Relaxed surfaces of MoTa (P4/nmm)

Miller indices refer to the conventional cell with roughly a = 3.2 Å, c = 6.5 Å. A slab's termination, or an adsorbate's site, needn't be the most stable one. Unless it was free, the lattice is the bulk crystal's, which may come from another functional.

A (102) slab (14 Mo and 14 Ta atoms), relaxed in r2SCAN:
28
Lattice="3.2004 0 0 0 9.1374 0 0 0 28.6731" pbc="T T F"
Ta 2.4 0.036 7.487
Ta 0.8 2.436 7.536
Mo 2.4 4.709 7.626
Mo 0.8 6.904 7.579
Mo 0.8 4.65 9.746
Ta 0.8 0.164 9.784
Mo 2.4 2.437 9.776
Ta 2.4 6.954 9.751
Mo 0.8 2.403 12.022
Ta 2.4 4.68 12.025
Mo 2.4 0.198 12.08
Ta 0.8 7.048 12.093
Mo 0.8 0.156 14.303
Ta 2.4 2.442 14.299
Ta 0.8 4.793 14.374
Mo 2.4 7.079 14.37
Ta 2.4 0.188 16.58
Ta 0.8 2.555 16.648
Mo 0.8 7.037 16.593
Mo 2.4 4.833 16.651
Ta 0.8 0.281 18.922
Mo 2.4 2.586 18.927
Mo 0.8 4.799 18.897
Ta 2.4 7.071 18.889
Mo 0.8 2.526 21.047
Mo 2.4 0.331 21.094
Ta 2.4 4.8 21.137
Ta 0.8 7.199 21.186

A (110) slab (14 Mo and 14 Ta atoms), relaxed in r2SCAN:
28
Lattice="4.526 0 0 0 6.5209 0 0 0 28.4781" pbc="T T F"
Mo 0 0.762 7.535
Ta 2.263 2.373 7.476
Ta 0 4.148 7.476
Mo 2.263 5.759 7.535
Mo 2.263 0.778 9.697
Ta 0 2.402 9.699
Ta 2.263 4.119 9.699
Mo 0 5.743 9.697
Mo 0 0.768 11.976
Ta 2.263 2.396 11.975
Ta 0 4.125 11.975
Mo 2.263 5.753 11.976
Mo 2.263 0.765 14.239
Ta 0 2.394 14.239
Ta 2.263 4.127 14.239
Mo 0 5.756 14.239
Mo 0 0.768 16.502
Ta 2.263 2.396 16.503
Ta 0 4.125 16.503
Mo 2.263 5.753 16.502
Mo 2.263 0.778 18.781
Ta 0 2.402 18.779
Ta 2.263 4.119 18.779
Mo 0 5.743 18.781
Mo 0 0.762 20.943
Mo 2.263 5.759 20.943
Ta 2.263 2.373 21.002
Ta 0 4.148 21.002

A (101) slab (10 Mo and 10 Ta atoms), relaxed in r2SCAN:
20
Lattice="3.2004 0 0 0 7.2639 0 0 0 28.5044" pbc="T T F"
Mo 2.4 4.105 7.717
Ta 0.8 2.057 8.141
Ta 2.4 7.028 8.79
Mo 0.8 4.809 9.596
Mo 2.4 2.708 10.35
Ta 0.8 0.562 11.003
Ta 2.4 5.573 11.72
Mo 0.8 3.385 12.458
Mo 2.4 1.292 13.19
Ta 0.8 6.39 13.917
Ta 2.4 4.122 14.587
Mo 0.8 1.956 15.314
Mo 2.4 7.126 16.047
Ta 0.8 4.938 16.785
Ta 2.4 2.685 17.501
Mo 0.8 0.539 18.154
Mo 2.4 5.702 18.908
Ta 0.8 3.483 19.715
Ta 2.4 1.191 20.363
Mo 0.8 6.407 20.787

A (103) slab (14 Mo and 14 Ta atoms), relaxed in r2SCAN:
28
Lattice="3.2004 0 0 0 11.6062 0 0 0 27.117" pbc="T T F"
Mo 0.8 0.038 7.675
Ta 2.4 2.047 7.96
Ta 0.8 4.383 8.462
Mo 2.4 6.527 8.942
Mo 0.8 8.597 9.287
Ta 2.4 10.978 9.643
Ta 0.8 1.681 10.255
Mo 2.4 3.917 10.688
Mo 0.8 6.056 11.069
Ta 2.4 8.32 11.468
Ta 0.8 10.617 12.007
Mo 2.4 1.253 12.483
Mo 0.8 3.433 12.876
Ta 2.4 5.667 13.323
Ta 0.8 7.971 13.794
Mo 2.4 10.206 14.241
Mo 0.8 0.779 14.634
Ta 2.4 3.021 15.11
Ta 0.8 5.319 15.649
Mo 2.4 7.583 16.048
Mo 0.8 9.722 16.429
Ta 2.4 0.351 16.862
Ta 0.8 2.661 17.474
Mo 2.4 5.042 17.83
Mo 0.8 7.111 18.175
Ta 2.4 9.256 18.655
Ta 0.8 11.592 19.157
Mo 2.4 1.994 19.442

A (114) slab (16 Mo and 16 Ta atoms), relaxed in r2SCAN:
32
Lattice="4.526 0 0 0 11.1563 0 0 0 24.2395" pbc="T T F"
Ta 0 9.643 7.502
Mo 0 6.976 7.635
Ta 0 1.375 7.685
Mo 0 4.212 7.774
Ta 2.263 7.98 8.748
Mo 2.263 5.162 8.801
Ta 2.263 10.855 8.772
Mo 2.263 2.464 8.875
Mo 0 3.356 10.1
Ta 0 6.169 10.088
Mo 0 0.607 10.158
Ta 0 8.995 10.161
Mo 2.263 1.497 11.428
Ta 2.263 4.293 11.438
Ta 2.263 7.159 11.5
Mo 2.263 9.938 11.487
Ta 0 2.439 12.739
Ta 0 5.306 12.801
Mo 0 8.101 12.812
Mo 0 10.816 12.753
Ta 2.263 0.603 14.079
Mo 2.263 6.242 14.139
Mo 2.263 8.991 14.082
Ta 2.263 3.43 14.151
Mo 0 4.436 15.438
Mo 0 7.134 15.365
Ta 0 1.618 15.492
Ta 0 9.9 15.468
Mo 2.263 5.386 16.466
Mo 2.263 2.622 16.604
Ta 2.263 8.224 16.554
Ta 2.263 11.111 16.738

A (212) slab (16 Mo and 16 Ta atoms), relaxed in r2SCAN:
32
Lattice="7.1563 0 0 1.4313 7.1215 0 0 0 24.1136" pbc="T T F"
Mo 1.032 0.848 7.638
Ta 5.302 4.214 7.63
Ta 7.401 6.213 7.569
Mo 3.151 2.454 7.693
Ta 2.504 4.9 8.731
Ta 4.672 6.755 8.729
Mo 5.351 1.418 8.794
Mo 7.505 3.115 8.801
Ta 0.374 0.228 10.047
Mo 2.513 2.016 10.073
Mo 4.65 3.729 10.097
Ta 6.8 5.49 10.101
Ta 4.644 0.823 11.401
Mo 6.799 2.6 11.391
Mo 1.797 4.297 11.399
Ta 3.934 6.073 11.416
Ta 1.791 1.406 12.698
Mo 3.928 3.182 12.715
Mo 6.082 4.879 12.722
Ta 8.237 6.656 12.712
Ta 6.082 1.988 14.012
Mo 1.075 3.75 14.016
Mo 3.212 5.463 14.041
Ta 3.92 0.129 14.067
Mo 5.376 4.364 15.312
Mo 7.53 6.061 15.319
Ta 1.053 0.724 15.384
Ta 3.221 2.579 15.383
Mo 2.574 5.025 16.42
Ta 5.48 1.266 16.544
Ta 7.579 3.265 16.484
Mo 4.693 6.631 16.476

A (113) slab (14 Mo and 14 Ta atoms), relaxed in r2SCAN:
28
Lattice="4.526 0 0 2.263 9.4135 0 0 0 25.4121" pbc="T T F"
Mo 4.526 1.496 7.776
Ta 2.264 8.158 8.017
Ta 2.263 5.285 8.237
Mo 2.263 2.532 8.664
Mo 4.526 9.341 9.057
Ta 4.526 6.618 9.335
Ta 4.526 3.787 9.619
Mo 4.526 0.973 10.174
Mo 2.263 7.688 10.576
Ta 2.263 4.962 10.95
Ta 2.263 2.124 11.306
Mo 4.526 8.746 11.723
Mo 4.526 6.062 12.126
Ta 4.526 3.311 12.508
Ta 4.526 0.448 12.904
Mo 2.263 7.11 13.286
Mo 2.263 4.427 13.689
Ta 2.263 1.635 14.106
Ta 4.527 8.211 14.462
Mo 4.526 5.484 14.836
Mo 4.526 2.786 15.239
Ta 2.263 9.385 15.793
Ta 2.263 6.555 16.077
Mo 2.263 3.831 16.355
Mo 2.263 1.227 16.748
Ta 4.526 7.887 17.175
Ta 4.525 5.014 17.395
Mo 4.526 2.263 17.636
